Relaxed point defects in MgHgSn2As4 (I-4)

Each is one defect in a periodic cell, named by the atoms that it adds and removes. Nearby atoms may have rearranged, and its site needn't be the most stable one. Unless it was free, the lattice is the bulk crystal's, which may come from another functional.

One interstitial Ge atom (As24GeHg6Mg6Sn12, charge +2), loosely relaxed in r2SCAN+rVV10:
49
Lattice="3.0477 -9.1431 -5.9605 3.0477 9.1431 -5.9605 9.1431 -3.0477 5.9605" pbc="T T T"
Hg 6.084 -3.005 -8.911
Sn 9.132 0.059 -8.861
Hg 6.035 3.054 -8.882
As 7.694 -4.525 -7.449
As 4.595 -1.451 -7.394
As 10.644 -1.456 -7.383
As 7.63 1.592 -7.375
As 4.552 4.608 -7.362
Mg 3.126 -3.094 -6.07
Mg 3.092 -9.117 -5.952
Mg 9.198 -3.049 -5.945
Sn 6.163 0.009 -5.908
Mg 3.107 3.023 -5.853
Sn 6.138 -5.928 -5.844
As 7.747 4.73 -4.587
As 7.579 -7.647 -4.495
As 10.732 -4.517 -4.477
As 7.686 -1.537 -4.49
As 13.743 -1.513 -4.51
As 10.627 1.51 -4.496
As 4.516 -4.495 -4.419
As 4.57 7.713 -4.421
As 4.706 1.57 -4.349
Hg 9.189 -6.108 -3.061
Hg 2.543 -0.404 -3.079
Sn 6.129 -2.993 -3.034
Sn 12.246 -3.011 -2.972
Sn 6.303 3.248 -3.032
Hg 9.196 -0.045 -2.911
Sn 12.081 2.957 -2.916
Hg 9.14 6.172 -2.867
Ge 4.394 1.133 -1.778
As 7.606 -4.549 -1.566
As 10.717 -7.656 -1.522
As 7.658 1.583 -1.495
As 4.659 -1.472 -1.432
As 10.766 -1.525 -1.413
As 1.603 1.606 -1.421
As 10.709 4.597 -1.444
Sn 9.119 -3.047 -0.076
Sn 9.174 -9.105 0.015
Mg 6.16 -6.048 -0.02
Sn 2.993 -2.946 0.047
Sn 9.185 3.078 0.033
Mg 6.273 0.029 0.134
As 10.448 -4.878 1.257
As 7.715 -1.559 1.521
As 10.718 1.536 1.472
Sn 9.215 0.016 2.943

One interstitial Ge atom (As24GeHg6Mg6Sn12, charge +4), loosely relaxed in r2SCAN+rVV10:
49
Lattice="3.0477 -9.1431 -5.9605 3.0477 9.1431 -5.9605 9.1431 -3.0477 5.9605" pbc="T T T"
Mg 6.131 0.006 -11.837
Hg 5.987 -2.645 -9.079
Hg 6.021 2.984 -8.931
Sn 9.188 -0.014 -8.802
As 10.755 -1.512 -7.434
As 7.661 1.563 -7.436
As 4.562 4.533 -7.401
As 4.549 -1.472 -7.3
As 7.762 -4.753 -7.217
Sn 5.819 -6.173 -6.046
Mg 9.181 -2.867 -5.968
Sn 12.168 0.014 -5.891
Sn 6.153 0.071 -5.934
Mg 3.132 3.066 -5.857
Ge 9.171 -6.091 -5.636
As 7.482 -7.76 -4.742
As 10.851 -4.467 -4.628
As 4.47 -4.615 -4.511
As 7.551 -1.57 -4.479
As 13.642 -1.607 -4.473
As 7.685 4.564 -4.512
As 4.744 7.688 -4.512
As 4.614 1.511 -4.431
As 10.665 1.581 -4.431
Hg 9.352 -0.276 -3.163
Sn 6.003 -3.101 -3.051
Hg 2.966 -0.062 -3.103
Sn 6.163 3.061 -3.066
Hg 9.181 6.045 -2.964
Sn 12.197 -2.96 -2.784
Hg 9.114 -6.129 -2.744
As 4.511 -1.584 -1.592
As 1.392 1.423 -1.593
As 10.694 -7.698 -1.481
As 7.53 -4.544 -1.522
As 10.838 4.627 -1.509
As 10.674 -1.492 -1.3
As 7.577 1.728 -1.218
Mg 6.083 -0.219 -0.138
Mg 6.127 -6.113 0.004
Mg 12.167 -6.14 -0.036
Sn 3.092 -3.099 -0.037
Sn 9.098 -3.098 0.005
Sn 9.497 3.093 0.042
As 10.632 -4.664 1.385
As 7.582 -1.55 1.431
As 10.79 1.481 1.63
Sn 9.083 -0.046 2.919
Sn 9.221 -6.123 3.007

One interstitial Ge atom (As24GeHg6Mg6Sn12), loosely relaxed in r2SCAN+rVV10:
49
Lattice="3.0477 -9.1431 -5.9605 3.0477 9.1431 -5.9605 9.1431 -3.0477 5.9605" pbc="T T T"
Hg 5.935 -3.295 -9.003
Hg 6.007 3.04 -8.955
Sn 9.038 -0.093 -8.901
As 4.565 -1.527 -7.519
As 4.488 4.615 -7.459
As 7.56 -4.652 -7.411
As 10.581 -1.605 -7.409
As 7.582 1.514 -7.446
Sn 6.05 -0.017 -5.994
Mg 9.116 -3.191 -5.913
Mg 9.094 2.982 -5.934
Sn 6.184 -6.2 -5.811
As 13.683 -1.594 -4.55
As 10.75 1.536 -4.585
As 4.547 1.584 -4.552
As 10.733 -4.747 -4.522
As 4.579 -4.595 -4.491
As 7.606 -1.558 -4.532
As 7.563 4.537 -4.54
As 4.533 7.439 -4.404
As 7.673 -7.768 -4.344
Hg 9.109 0.081 -3.077
Sn 12.143 -3.084 -3.023
Sn 6.051 -3.006 -3.001
Hg 3.126 -0.014 -3.028
Sn 6.062 3.047 -2.984
Hg 8.701 -5.989 -2.71
As 10.816 4.927 -1.95
As 10.814 -7.763 -1.623
As 10.676 -1.494 -1.569
As 7.731 1.684 -1.493
As 4.642 -1.498 -1.431
As 7.449 -4.362 -1.244
As 1.757 1.122 -1.062
Sn 9.479 3.393 -0.366
Sn 9.16 -9.192 -0.109
Mg 12.252 -6.164 -0.132
Sn 3.03 -3.046 -0.044
Sn 9.255 -2.958 0.037
Mg 6.241 0.006 -0.019
Mg 12.102 0.046 -0.022
Mg 12.122 5.872 0.103
As 10.799 -4.612 1.349
As 10.39 1.511 1.318
As 7.893 -1.335 1.558
Ge 7.785 1.666 1.682
Hg 5.935 -2.731 2.601
Sn 9.212 -6.035 2.847
Sn 9.7 -0.264 3.313

One interstitial Ge atom (As24GeHg6Mg6Sn12, charge +1, atomic moments summing to 0.6 μB), loosely relaxed in r2SCAN+rVV10:
49
Lattice="3.0477 -9.1431 -5.9605 3.0477 9.1431 -5.9605 9.1431 -3.0477 5.9605" pbc="T T T"
Hg 6.19 -3.017 -8.86
Hg 6.025 2.981 -8.865
Sn 9.129 0.04 -8.841
As 7.707 -4.55 -7.366
As 4.594 -1.495 -7.37
As 10.666 -1.504 -7.406
As 4.553 4.596 -7.374
As 7.61 1.531 -7.321
Mg 3.082 -3.09 -6.019
Mg 9.178 -3.01 -5.905
Sn 12.215 -0.007 -5.939
Mg 3.059 3.104 -5.875
Sn 6.1 6.109 -5.891
Sn 6.033 -5.876 -5.794
Sn 6.09 0 -5.834
As 10.745 -4.506 -4.489
As 13.754 -1.572 -4.517
As 10.636 1.475 -4.481
As 7.795 4.693 -4.54
As 7.508 -7.562 -4.42
As 7.603 -1.584 -4.431
As 4.71 1.743 -4.38
As 4.611 7.687 -4.447
As 4.463 -4.453 -4.32
Hg 2.875 -0.849 -3.232
Hg 9.277 -6.142 -3.067
Hg 9.154 -0.069 -2.953
Sn 6.169 -3.131 -2.902
Sn 12.256 -3.042 -2.942
Sn 12.089 2.958 -2.916
Sn 6.349 3.251 -2.944
Ge 4.028 1.169 -2.009
As 10.721 -7.668 -1.477
As 7.733 -4.626 -1.506
As 7.728 1.602 -1.459
As 1.611 1.706 -1.492
As 10.755 4.663 -1.488
As 4.709 -1.614 -1.388
As 10.776 -1.504 -1.427
Sn 9.09 -2.943 -0.061
Mg 6.174 -6.075 -0.013
Mg 0.135 0.051 -0.029
Mg 6.037 0.228 -0.023
Sn 9.242 3.141 0.004
As 10.347 -4.872 1.189
As 7.624 -1.349 1.382
As 10.724 1.61 1.501
Sn 9.179 0.077 2.915
Hg 6.195 -2.876 2.973

One interstitial Ge atom (As24GeHg6Mg6Sn12, charge +3, atomic moments summing to 0.6 μB), loosely relaxed in r2SCAN+rVV10:
49
Lattice="3.0477 -9.1431 -5.9605 3.0477 9.1431 -5.9605 9.1431 -3.0477 5.9605" pbc="T T T"
Mg 6.125 -0.013 -11.847
Hg 6.043 -2.804 -8.984
Hg 6.05 3.015 -8.91
Sn 9.143 -0.039 -8.828
As 7.657 -4.659 -7.412
As 10.71 -1.531 -7.418
As 7.646 1.54 -7.417
As 4.566 4.56 -7.397
As 4.537 -1.486 -7.338
Sn 5.903 -6.151 -5.998
Mg 9.165 -2.957 -5.95
Sn 6.13 0.033 -5.933
Sn 12.171 0.005 -5.91
Mg 3.109 3.063 -5.891
Ge 9.169 -6.091 -5.835
As 7.532 -7.709 -4.602
As 4.507 -4.587 -4.493
As 10.776 -4.526 -4.501
As 7.574 -1.571 -4.47
As 13.695 -1.56 -4.484
As 4.59 1.504 -4.462
As 7.708 4.573 -4.543
As 4.69 7.643 -4.497
As 10.67 1.561 -4.439
Hg 9.271 -0.18 -3.064
Hg 2.986 -0.047 -3.052
Sn 6.164 3.062 -3.121
Sn 6.034 -3.083 -3.012
Hg 9.182 6.072 -2.96
Hg 9.123 -6.118 -2.851
Sn 12.231 -2.954 -2.857
Sn 12.237 3.028 -2.947
As 10.676 -7.678 -1.473
As 7.556 -4.556 -1.499
As 4.551 -1.546 -1.546
As 1.435 1.446 -1.535
As 10.783 4.607 -1.48
As 7.667 1.624 -1.406
As 10.685 -1.517 -1.342
Mg 6.099 -0.127 -0.084
Mg 6.141 -6.132 -0.005
Mg 12.162 -6.134 -0.019
Sn 3.102 -3.075 -0.028
Sn 9.113 -3.095 0.014
Sn 9.389 3.082 0.066
As 10.637 -4.65 1.425
As 7.61 -1.527 1.442
As 10.75 1.47 1.598
Sn 9.103 -0.043 2.966
